Relaxed structures from a DFT study of an SnS-type monolayer of SnSe; at -2% strain along the zigzag axis with the other axis held

They can include metastable forms, forms that only their symmetry keeps from distorting, and reference structures, such as a clean host or a free molecule. Many lattices were held, and may come from another functional.

A free-standing sheet (2 Se and 2 Sn atoms), relaxed in r2SCAN+rVV10:
4
Lattice="4.4813 0 0 0 4.0923 0 0 0 17" pbc="T T F"
Sn 2.444 2.046 7.089
Se 0.203 0 7.239
Se 2.444 2.046 9.761
Sn 0.203 0 9.911

A free-standing sheet (2 Se and 2 Sn atoms), relaxed in r2SCAN+rVV10:
4
Lattice="4.4813 0 0 0 4.0923 0 0 0 17" pbc="T T F"
Sn 2.619 2.046 6.992
Se 0.027 0 7.291
Se 2.268 2.047 9.668
Sn 0.38 4.092 9.967

A free-standing sheet (2 Se and 2 Sn atoms), relaxed in r2SCAN+rVV10:
4
Lattice="4.4813 0 0 0 4.0923 0 0 0 17" pbc="T T F"
Sn 2.202 2.046 7.031
Se 0.207 0 7.288
Se 2.44 2.046 9.712
Sn 0.445 0 9.969

A free-standing sheet (2 Se and 2 Sn atoms), relaxed in r2SCAN+rVV10:
4
Lattice="4.4813 0 0 0 4.0923 0 0 0 17" pbc="T T F"
Sn 2.444 2.097 7.085
Se 0.203 4.041 7.244
Se 2.444 1.995 9.756
Sn 0.203 0.051 9.915

A free-standing sheet (2 Se and 2 Sn atoms), relaxed in r2SCAN+rVV10 while held at one point of the path of reversal:
4
Lattice="4.4813 0 0 0 4.0923 0 0 0 17" pbc="T T F"
Sn 2.201 2.047 7.009
Se 0.207 0 7.269
Se 2.44 2.045 9.689
Sn 0.446 0.001 9.95

A free-standing sheet (2 Se and 2 Sn atoms), relaxed in r2SCAN with the lattice free:
4
Lattice="4.6086 0 0 0 4.158 0 0 0 17" pbc="T T F"
Sn 2.735 2.079 7.038
Se 4.596 0 7.298
Se 2.292 2.079 9.702
Sn 0.431 0 9.962

A free-standing sheet (2 Se and 2 Sn atoms), relaxed in r2SCAN:
4
Lattice="4.6086 0 0 0 4.0749 0 0 0 17" pbc="T T F"
Sn 2.513 2.037 7.111
Se 0.209 0 7.226
Se 2.513 2.037 9.774
Sn 0.209 0 9.889

A free-standing sheet (2 Se and 2 Sn atoms), relaxed in r2SCAN:
4
Lattice="4.6086 0 0 0 4.0749 0 0 0 17" pbc="T T F"
Sn 2.728 2.037 6.998
Se 4.603 0 7.289
Se 2.299 2.038 9.669
Sn 0.424 0 9.96

A free-standing sheet (2 Se and 2 Sn atoms), relaxed in r2SCAN:
4
Lattice="4.6086 0 0 0 4.0749 0 0 0 17" pbc="T T F"
Sn 2.159 2.037 7.009
Se 0.224 0 7.308
Se 2.499 2.037 9.692
Sn 0.564 0 9.991

A free-standing sheet (2 Se and 2 Sn atoms), relaxed in r2SCAN:
4
Lattice="4.6086 0 0 0 4.0749 0 0 0 17" pbc="T T F"
Sn 2.513 2.116 7.104
Se 0.209 3.997 7.234
Se 2.513 1.959 9.766
Sn 0.209 0.078 9.896

A free-standing sheet (2 Se and 2 Sn atoms), relaxed in r2SCAN while held at one point of the path of reversal:
4
Lattice="4.6086 0 0 0 4.0749 0 0 0 17" pbc="T T F"
Sn 2.158 2.036 6.987
Se 0.223 4.074 7.287
Se 2.5 2.038 9.671
Sn 0.565 0.001 9.971

A free-standing sheet (2 Se and 2 Sn atoms), relaxed in PBEsol:
4
Lattice="4.2364 0 0 0 4.1525 0 0 0 17" pbc="T T F"
Sn 2.311 2.076 7.14
Se 0.192 0 7.161
Se 2.31 2.076 9.839
Sn 0.191 0 9.86

A free-standing sheet (2 Se and 2 Sn atoms), relaxed in LDA:
4
Lattice="4.1974 0 0 0 4.1142 0 0 0 17" pbc="T T F"
Sn 2.289 2.057 7.135
Se 0.19 0 7.18
Se 2.289 2.057 9.82
Sn 0.19 0 9.865
